Relaxed structures from a DFT study of a free-standing (001) film of 2 cation layers cut from θ (C2/m) Al2O3; indexed on a 11.8 × 2.9 × 5.6 Å cell, bare

They can include metastable forms, forms that only their symmetry keeps from distorting, and reference structures, such as a clean host or a free molecule. Many lattices were held, and may come from another functional. Learned potentials proposed many of the starting structures, and made any amorphous part.

A film (4 Al and 6 O atoms), relaxed in r2SCAN+rVV10:
10
Lattice="2.9037 0 0 1.4518 5.8857 0 0 0 18.2" pbc="T T F"
O 1.163 3.132 6.979
O 2.615 0.474 7.215
Al 1.163 1.511 7.52
Al 1.163 4.604 7.844
O 2.615 4.693 8.867
O 1.163 1.651 9.333
Al 2.615 1.74 10.356
Al 2.615 4.833 10.68
O 4.067 5.871 10.985
O 2.615 3.212 11.221
